Relaxed structures from a DFT study of Hf(OEt)4 adsorbed on Ru(0001), with a full layer of H in fcc hollows

They can include metastable forms and reference structures, such as a clean host or a free molecule. Learned potentials proposed many of the starting structures, and made any amorphous part.

A slab (C8H45HfO4Ru100), relaxed in rev-vdW-DF2 with the first 50 atoms held:
158
Lattice="13.5565 0 0 -6.7782 11.7403 0 0 0 31.1643" pbc="T T F"
Ru 0 1.565 5.027
Ru 2.711 1.565 5.027
Ru 5.423 1.565 5.027
Ru 8.134 1.565 5.027
Ru 10.845 1.565 5.027
Ru -1.356 3.914 5.027
Ru 1.356 3.914 5.027
Ru 4.066 3.914 5.027
Ru 6.778 3.914 5.027
Ru 9.49 3.914 5.027
Ru -2.711 6.262 5.027
Ru 0 6.262 5.027
Ru 2.711 6.262 5.027
Ru 5.423 6.262 5.027
Ru 8.134 6.262 5.027
Ru -4.066 8.609 5.027
Ru -1.356 8.609 5.027
Ru 1.356 8.609 5.027
Ru 4.066 8.609 5.027
Ru 6.778 8.609 5.027
Ru -5.423 10.958 5.027
Ru -2.711 10.958 5.027
Ru 0 10.958 5.027
Ru 2.711 10.958 5.027
Ru 5.423 10.958 5.027
Ru 1.356 0.783 7.164
Ru 4.066 0.783 7.164
Ru 6.778 0.783 7.164
Ru 9.49 0.783 7.164
Ru 12.2 0.783 7.164
Ru 0 3.131 7.164
Ru 2.711 3.131 7.164
Ru 5.423 3.131 7.164
Ru 8.134 3.131 7.164
Ru 10.845 3.131 7.164
Ru -1.356 5.479 7.164
Ru 1.356 5.479 7.164
Ru 4.066 5.479 7.164
Ru 6.778 5.479 7.164
Ru 9.49 5.479 7.164
Ru -2.711 7.827 7.164
Ru 0 7.827 7.164
Ru 2.711 7.827 7.164
Ru 5.423 7.827 7.164
Ru 8.134 7.827 7.164
Ru -4.066 10.175 7.164
Ru -1.356 10.175 7.164
Ru 1.356 10.175 7.164
Ru 4.066 10.175 7.164
Ru 6.778 10.175 7.164
Ru 0.003 1.564 9.284
Ru 2.714 1.564 9.285
Ru 5.425 1.564 9.285
Ru 8.137 1.564 9.282
Ru 10.848 1.564 9.284
Ru -1.353 3.912 9.284
Ru 1.358 3.912 9.282
Ru 4.07 3.912 9.286
Ru 6.781 3.912 9.285
Ru 9.492 3.912 9.283
Ru -2.708 6.26 9.284
Ru 0.003 6.26 9.284
Ru 2.714 6.259 9.285
Ru 5.426 6.259 9.285
Ru 8.137 6.26 9.283
Ru -4.064 8.608 9.284
Ru -1.353 8.608 9.282
Ru 1.358 8.608 9.283
Ru 4.069 8.608 9.284
Ru 6.782 8.608 9.281
Ru -5.419 10.956 9.284
Ru -2.708 10.956 9.283
Ru 0.003 10.956 9.283
Ru 2.714 10.956 9.284
Ru 5.425 10.956 9.283
Ru 1.357 0.782 11.406
Ru 4.067 0.784 11.406
Ru 6.782 0.783 11.403
Ru 9.491 0.783 11.405
Ru 12.202 0.782 11.405
Ru 0.002 3.13 11.405
Ru 2.711 3.132 11.406
Ru 5.424 3.13 11.409
Ru 8.134 3.128 11.405
Ru 10.846 3.13 11.406
Ru -1.355 5.478 11.406
Ru 1.358 5.476 11.406
Ru 4.068 5.476 11.407
Ru 6.778 5.478 11.408
Ru 9.49 5.477 11.405
Ru -2.709 7.827 11.405
Ru 0.001 7.827 11.405
Ru 2.713 7.826 11.405
Ru 5.426 7.827 11.403
Ru 8.133 7.827 11.403
Ru -4.066 10.174 11.406
Ru -1.355 10.173 11.405
Ru 1.357 10.174 11.406
Ru 4.067 10.175 11.405
Ru 6.779 10.175 11.404
H 10.845 0 12.449
H 13.556 -0.001 12.448
H -1.357 2.348 12.448
H 1.357 2.347 12.45
H 6.786 2.344 12.447
H 4.053 2.353 12.438
H -2.707 4.694 12.447
H 0 4.697 12.449
H 5.429 4.701 12.445
H 8.128 4.686 12.438
H 1.349 7.039 12.443
H 6.776 7.045 12.448
H -4.066 7.051 12.438
H 4.077 7.053 12.429
H -5.423 9.395 12.447
H 2.711 9.397 12.449
H 5.423 9.394 12.445
H -4.072 11.737 12.448
H -1.349 11.736 12.437
H 1.359 11.738 12.446
H 9.488 2.35 12.451
H 2.704 4.695 12.454
H -1.357 7.044 12.45
H -2.712 9.394 12.452
H 0.001 9.393 12.45
H 4.393 1.017 14.317
H 9.152 5.5 14.327
H 2.85 7.376 14.333
H 6.899 0.909 14.611
H 8.003 7.727 14.623
H 5.113 8.423 14.72
O 5.07 2.854 14.926
O 4.149 5.93 14.988
O 7.292 5.183 15.134
C 4.891 1.483 15.192
C 8.581 5.735 15.248
C 3.452 7.13 15.23
C 6.214 0.783 15.463
C 8.532 7.24 15.456
H -4.005 7.655 15.506
C 4.396 8.28 15.544
Hf 5.49 4.644 15.579
H -0.722 11.444 15.621
H 3.834 9.219 15.678
H 4.204 1.358 16.051
H 9.113 5.245 16.086
H 2.737 6.977 16.061
H 6.698 1.2 16.36
H 8.007 7.488 16.391
H 4.964 8.08 16.467
O 5.414 4.59 17.491
H 7.861 4.308 18.592
H 7.397 6.029 18.63
C 5.737 4.654 18.859
C 7.194 5.041 19.068
H 5.534 3.669 19.317
H 5.071 5.386 19.348
H 7.431 5.082 20.142

A slab (C8H45HfO4Ru100), relaxed in vdW-DF2 with the first 50 atoms held:
158
Lattice="13.9732 0 0 -6.9866 12.1011 0 0 0 32.1222" pbc="T T F"
Ru 0 1.613 5.181
Ru 2.795 1.613 5.181
Ru 5.589 1.613 5.181
Ru 8.384 1.613 5.181
Ru 11.178 1.613 5.181
Ru -1.398 4.034 5.181
Ru 1.398 4.034 5.181
Ru 4.191 4.034 5.181
Ru 6.986 4.034 5.181
Ru 9.782 4.034 5.181
Ru -2.795 6.455 5.181
Ru 0 6.455 5.181
Ru 2.795 6.455 5.181
Ru 5.589 6.455 5.181
Ru 8.384 6.455 5.181
Ru -4.191 8.874 5.181
Ru -1.398 8.874 5.181
Ru 1.398 8.874 5.181
Ru 4.191 8.874 5.181
Ru 6.986 8.874 5.181
Ru -5.589 11.295 5.181
Ru -2.795 11.295 5.181
Ru 0 11.295 5.181
Ru 2.795 11.295 5.181
Ru 5.589 11.295 5.181
Ru 1.398 0.807 7.384
Ru 4.191 0.807 7.384
Ru 6.986 0.807 7.384
Ru 9.782 0.807 7.384
Ru 12.575 0.807 7.384
Ru 0 3.227 7.384
Ru 2.795 3.227 7.384
Ru 5.589 3.227 7.384
Ru 8.384 3.227 7.384
Ru 11.178 3.227 7.384
Ru -1.398 5.647 7.384
Ru 1.398 5.647 7.384
Ru 4.191 5.647 7.384
Ru 6.986 5.647 7.384
Ru 9.782 5.647 7.384
Ru -2.795 8.068 7.384
Ru 0 8.068 7.384
Ru 2.795 8.068 7.384
Ru 5.589 8.068 7.384
Ru 8.384 8.068 7.384
Ru -4.191 10.487 7.384
Ru -1.398 10.487 7.384
Ru 1.398 10.487 7.384
Ru 4.191 10.487 7.384
Ru 6.986 10.487 7.384
Ru 0.003 1.612 9.57
Ru 2.797 1.612 9.57
Ru 5.592 1.612 9.57
Ru 8.387 1.612 9.568
Ru 11.181 1.612 9.569
Ru -1.395 4.032 9.57
Ru 1.4 4.033 9.568
Ru 4.195 4.032 9.571
Ru 6.989 4.032 9.57
Ru 9.784 4.032 9.568
Ru -2.792 6.453 9.569
Ru 0.003 6.453 9.569
Ru 2.797 6.452 9.57
Ru 5.592 6.452 9.569
Ru 8.386 6.452 9.568
Ru -4.189 8.873 9.569
Ru -1.395 8.873 9.568
Ru 1.399 8.873 9.568
Ru 4.194 8.873 9.569
Ru 6.99 8.873 9.567
Ru -5.586 11.293 9.569
Ru -2.792 11.292 9.568
Ru 0.003 11.292 9.568
Ru 2.797 11.293 9.569
Ru 5.592 11.293 9.569
Ru 1.398 0.807 11.757
Ru 4.191 0.808 11.754
Ru 6.989 0.808 11.753
Ru 9.781 0.807 11.757
Ru 12.576 0.807 11.756
Ru 0.001 3.227 11.756
Ru 2.794 3.229 11.757
Ru 5.59 3.228 11.759
Ru 8.383 3.225 11.756
Ru 11.178 3.227 11.757
Ru -1.398 5.647 11.757
Ru 1.399 5.645 11.758
Ru 4.192 5.644 11.757
Ru 6.985 5.646 11.757
Ru 9.781 5.646 11.754
Ru -2.794 8.068 11.756
Ru 0 8.068 11.757
Ru 2.794 8.068 11.754
Ru 5.592 8.068 11.753
Ru 8.382 8.068 11.753
Ru -4.192 10.488 11.757
Ru -1.398 10.487 11.756
Ru 1.398 10.487 11.757
Ru 4.192 10.488 11.756
Ru 6.987 10.487 11.756
H 2.791 -0.001 12.778
H 5.591 -0.001 12.768
H 8.384 -0.001 12.777
H 11.176 0.001 12.778
H 13.971 0 12.778
H 1.397 2.42 12.779
H 4.181 2.422 12.766
H 6.992 2.418 12.775
H 9.779 2.422 12.781
H 12.574 2.421 12.777
H -2.794 4.84 12.777
H -0.002 4.842 12.778
H 2.789 4.841 12.783
H 5.593 4.845 12.779
H 8.38 4.835 12.768
H -4.193 7.265 12.77
H -1.4 7.261 12.78
H 1.394 7.258 12.775
H 4.195 7.268 12.759
H 6.984 7.262 12.776
H -5.591 9.683 12.778
H -2.797 9.682 12.781
H -0.001 9.684 12.78
H 2.794 9.683 12.78
H 5.588 9.683 12.775
H 4.516 1.133 14.853
H 9.354 5.629 14.871
H 3.005 7.45 14.896
H 7.029 0.96 15.082
H 8.134 7.833 15.104
H 5.258 8.577 15.129
O 5.24 2.945 15.507
O 4.356 6.067 15.6
C 5.039 1.544 15.725
O 7.509 5.269 15.708
C 8.799 5.88 15.782
C 3.634 7.29 15.78
C 6.367 0.81 15.938
C 8.694 7.401 15.937
H -4.281 7.851 15.951
C 4.577 8.482 15.978
H 4.005 9.411 16.065
H -0.793 11.837 16.055
Hf 5.687 4.741 16.206
H 4.384 1.407 16.594
H 9.345 5.446 16.63
H 2.966 7.184 16.644
H 6.872 1.18 16.834
H 8.183 7.66 16.868
H 5.174 8.356 16.886
O 5.64 4.681 18.153
H 8.182 4.724 19.12
H 7.518 6.367 19.183
C 6.048 4.802 19.518
C 7.467 5.372 19.632
H 5.997 3.812 19.983
H 5.334 5.451 20.036
H 7.761 5.452 20.681

A slab (C8H45HfO4Ru100), relaxed in rev-vdW-DF2 with the first 50 atoms held:
158
Lattice="13.5565 0 0 -6.7782 11.7403 0 0 0 31.1643" pbc="T T F"
Ru 0 1.565 5.027
Ru 2.711 1.565 5.027
Ru 5.423 1.565 5.027
Ru 8.134 1.565 5.027
Ru 10.845 1.565 5.027
Ru -1.356 3.914 5.027
Ru 1.356 3.914 5.027
Ru 4.066 3.914 5.027
Ru 6.778 3.914 5.027
Ru 9.49 3.914 5.027
Ru -2.711 6.262 5.027
Ru 0 6.262 5.027
Ru 2.711 6.262 5.027
Ru 5.423 6.262 5.027
Ru 8.134 6.262 5.027
Ru -4.066 8.609 5.027
Ru -1.356 8.609 5.027
Ru 1.356 8.609 5.027
Ru 4.066 8.609 5.027
Ru 6.778 8.609 5.027
Ru -5.423 10.958 5.027
Ru -2.711 10.958 5.027
Ru 0 10.958 5.027
Ru 2.711 10.958 5.027
Ru 5.423 10.958 5.027
Ru 1.356 0.783 7.164
Ru 4.066 0.783 7.164
Ru 6.778 0.783 7.164
Ru 9.49 0.783 7.164
Ru 12.2 0.783 7.164
Ru 0 3.131 7.164
Ru 2.711 3.131 7.164
Ru 5.423 3.131 7.164
Ru 8.134 3.131 7.164
Ru 10.845 3.131 7.164
Ru -1.356 5.479 7.164
Ru 1.356 5.479 7.164
Ru 4.066 5.479 7.164
Ru 6.778 5.479 7.164
Ru 9.49 5.479 7.164
Ru -2.711 7.827 7.164
Ru 0 7.827 7.164
Ru 2.711 7.827 7.164
Ru 5.423 7.827 7.164
Ru 8.134 7.827 7.164
Ru -4.066 10.175 7.164
Ru -1.356 10.175 7.164
Ru 1.356 10.175 7.164
Ru 4.066 10.175 7.164
Ru 6.778 10.175 7.164
Ru 0.001 1.565 9.28
Ru 2.716 1.563 9.285
Ru 5.423 1.564 9.282
Ru 8.138 1.564 9.285
Ru 10.85 1.566 9.281
Ru -1.352 3.91 9.279
Ru 1.357 3.91 9.296
Ru 4.069 3.913 9.282
Ru 6.78 3.91 9.284
Ru 9.492 3.914 9.274
Ru -2.71 6.257 9.279
Ru 0.002 6.261 9.287
Ru 2.715 6.26 9.281
Ru 5.423 6.26 9.284
Ru 8.138 6.26 9.288
Ru -4.064 8.608 9.285
Ru -1.353 8.607 9.285
Ru 1.357 8.607 9.281
Ru 4.069 8.607 9.285
Ru 6.781 8.608 9.287
Ru -5.42 10.955 9.279
Ru -2.709 10.956 9.284
Ru 0.001 10.955 9.286
Ru 2.715 10.958 9.29
Ru 5.426 10.957 9.282
Ru 1.348 0.786 11.403
Ru 4.067 0.781 11.406
Ru 6.78 0.781 11.405
Ru 9.501 0.784 11.401
Ru 12.2 0.801 11.406
Ru -0.023 3.113 11.399
Ru 2.714 3.132 11.409
Ru 5.425 3.129 11.406
Ru 8.116 3.14 11.396
Ru 10.865 3.117 11.416
Ru -1.357 5.467 11.401
Ru 1.362 5.481 11.405
Ru 4.065 5.476 11.406
Ru 6.778 5.479 11.406
Ru 9.487 5.481 11.401
Ru -2.711 7.825 11.405
Ru -0.001 7.825 11.407
Ru 2.711 7.826 11.406
Ru 5.425 7.825 11.407
Ru 8.134 7.825 11.408
Ru -4.066 10.172 11.406
Ru -1.355 10.174 11.408
Ru 1.355 10.172 11.404
Ru 4.07 10.161 11.402
Ru 6.779 10.172 11.401
H -0.011 0.04 12.445
H 2.701 -0.001 12.445
H 1.404 2.318 12.429
H 9.528 2.454 12.44
H 0 4.742 12.411
H 5.42 4.698 12.448
H -4.066 7.042 12.449
H -1.359 7.036 12.445
H 4.065 7.043 12.448
H -5.42 9.393 12.447
H 1.337 11.726 12.424
H 4.143 11.733 12.449
H 4.068 2.348 12.451
H 6.789 2.346 12.453
H -2.675 4.631 12.459
H 2.699 4.686 12.457
H 8.131 4.698 12.451
H 1.354 7.045 12.454
H 6.778 7.043 12.454
H -2.714 9.39 12.451
H -0.003 9.393 12.452
H 2.714 9.398 12.451
H 5.425 9.39 12.451
H -1.355 11.738 12.451
Hf 11.217 2.024 14.17
O -0.192 2.962 14.36
H 7.53 0.98 14.458
O 9.567 1.137 14.581
H 1.73 10.404 14.635
H 4.985 10.522 14.618
H 0.289 2.162 14.667
H 1.232 4.44 14.662
H -3.078 6.258 14.703
H -6.051 10.558 14.662
H 8.911 4.287 14.798
H -0.482 4.913 14.859
O 12.419 0.708 15.044
C 0.261 4.139 15.088
C 8.346 0.756 15.172
O 10.849 3.647 15.191
C 5.537 11.077 15.402
C 1.56 11.019 15.531
C 9.713 4.417 15.551
C 6.92 10.476 15.59
C 10.086 5.887 15.662
H 9.202 6.49 15.925
H 6.844 9.409 15.853
H 0.586 10.74 15.961
H 8.175 1.379 16.07
H 2.346 10.791 16.265
H 4.95 10.992 16.335
H -2.703 6.036 16.436
H -6.093 10.996 16.393
H 9.32 4.048 16.517
C 0.349 3.869 16.574
H 1.072 3.067 16.792
H -0.633 3.584 16.974
H 0.692 4.777 17.092

A slab (C8H45HfO4Ru100), relaxed in vdW-DF2 with the first 50 atoms held:
158
Lattice="13.9732 0 0 -6.9866 12.1011 0 0 0 32.1222" pbc="T T F"
Ru 0 1.613 5.181
Ru 2.795 1.613 5.181
Ru 5.589 1.613 5.181
Ru 8.384 1.613 5.181
Ru 11.178 1.613 5.181
Ru -1.398 4.034 5.181
Ru 1.398 4.034 5.181
Ru 4.191 4.034 5.181
Ru 6.986 4.034 5.181
Ru 9.782 4.034 5.181
Ru -2.795 6.455 5.181
Ru 0 6.455 5.181
Ru 2.795 6.455 5.181
Ru 5.589 6.455 5.181
Ru 8.384 6.455 5.181
Ru -4.191 8.874 5.181
Ru -1.398 8.874 5.181
Ru 1.398 8.874 5.181
Ru 4.191 8.874 5.181
Ru 6.986 8.874 5.181
Ru -5.589 11.295 5.181
Ru -2.795 11.295 5.181
Ru 0 11.295 5.181
Ru 2.795 11.295 5.181
Ru 5.589 11.295 5.181
Ru 1.398 0.807 7.384
Ru 4.191 0.807 7.384
Ru 6.986 0.807 7.384
Ru 9.782 0.807 7.384
Ru 12.575 0.807 7.384
Ru 0 3.227 7.384
Ru 2.795 3.227 7.384
Ru 5.589 3.227 7.384
Ru 8.384 3.227 7.384
Ru 11.178 3.227 7.384
Ru -1.398 5.647 7.384
Ru 1.398 5.647 7.384
Ru 4.191 5.647 7.384
Ru 6.986 5.647 7.384
Ru 9.782 5.647 7.384
Ru -2.795 8.068 7.384
Ru 0 8.068 7.384
Ru 2.795 8.068 7.384
Ru 5.589 8.068 7.384
Ru 8.384 8.068 7.384
Ru -4.191 10.487 7.384
Ru -1.398 10.487 7.384
Ru 1.398 10.487 7.384
Ru 4.191 10.487 7.384
Ru 6.986 10.487 7.384
Ru 0 1.611 9.564
Ru 2.799 1.612 9.571
Ru 5.588 1.612 9.567
Ru 8.387 1.614 9.565
Ru 11.184 1.618 9.566
Ru -1.399 4.031 9.56
Ru 1.4 4.03 9.581
Ru 4.193 4.033 9.569
Ru 6.988 4.03 9.572
Ru 9.785 4.034 9.56
Ru -2.793 6.449 9.563
Ru 0.002 6.455 9.572
Ru 2.799 6.452 9.565
Ru 5.59 6.453 9.571
Ru 8.389 6.452 9.575
Ru -4.189 8.874 9.571
Ru -1.395 8.873 9.57
Ru 1.398 8.872 9.566
Ru 4.195 8.872 9.57
Ru 6.988 8.874 9.572
Ru -5.587 11.292 9.566
Ru -2.793 11.294 9.57
Ru 0 11.291 9.571
Ru 2.797 11.293 9.576
Ru 5.593 11.293 9.573
Ru 9.792 0.803 11.738
Ru -0.028 3.205 11.732
Ru 8.361 3.239 11.744
Ru -1.401 5.636 11.747
Ru 1.385 0.814 11.755
Ru 4.19 0.806 11.758
Ru 6.986 0.806 11.752
Ru 12.575 0.84 11.754
Ru 2.797 3.229 11.762
Ru 5.592 3.225 11.758
Ru 11.212 3.199 11.794
Ru 4.187 5.644 11.757
Ru 6.987 5.647 11.758
Ru 1.409 5.653 11.754
Ru 9.775 5.654 11.75
Ru -2.796 8.065 11.756
Ru -0.004 8.063 11.758
Ru 2.794 8.069 11.758
Ru 5.59 8.069 11.759
Ru 8.384 8.066 11.759
Ru -4.193 10.486 11.758
Ru -1.397 10.487 11.76
Ru 1.396 10.486 11.754
Ru 4.192 10.47 11.755
Ru 6.987 10.482 11.753
H 0.003 4.878 12.727
H -0.006 0.029 12.768
H 2.782 0.002 12.774
H 5.59 -0.001 12.781
H 1.423 2.4 12.764
H 4.191 2.42 12.782
H 6.996 2.414 12.785
H 9.84 2.532 12.776
H 2.78 4.833 12.793
H 5.586 4.843 12.778
H 8.381 4.843 12.786
H 11.215 4.77 12.787
H -4.189 7.261 12.781
H -1.403 7.251 12.776
H 1.393 7.262 12.784
H 4.19 7.261 12.776
H 6.983 7.259 12.784
H -5.586 9.684 12.782
H -2.797 9.679 12.78
H -0.004 9.682 12.782
H 2.791 9.687 12.786
H 5.588 9.684 12.787
H 1.379 12.091 12.751
H 4.243 12.095 12.763
Hf 11.438 2.212 14.686
H 7.721 1.072 14.924
O -0.333 3.152 14.876
O 9.755 1.321 15.06
H 1.102 4.643 15.131
H 4.961 11.001 15.127
H 7.48 10.973 15.117
H 0.194 2.383 15.168
H -3.452 6.44 15.153
H 1.795 10.895 15.153
H -0.597 5.137 15.296
H 9.077 4.397 15.445
O 12.642 0.83 15.507
C 8.523 0.892 15.649
C 0.135 4.38 15.565
O 11.075 3.856 15.731
C 5.534 11.544 15.889
C 1.587 11.511 16.031
C 9.907 4.603 16.134
C 10.22 6.102 16.147
C 6.921 10.918 16.053
H 6.829 9.865 16.335
H 9.335 6.671 16.448
H 0.624 11.201 16.448
H 8.325 1.514 16.529
H -2.945 6.319 16.85
H 2.364 11.329 16.776
H -6.485 11.438 16.829
H 4.974 11.488 16.83
C 0.216 4.177 17.073
H 9.606 4.265 17.133
H 0.925 3.384 17.327
H -0.763 3.923 17.48
H 0.565 5.1 17.544
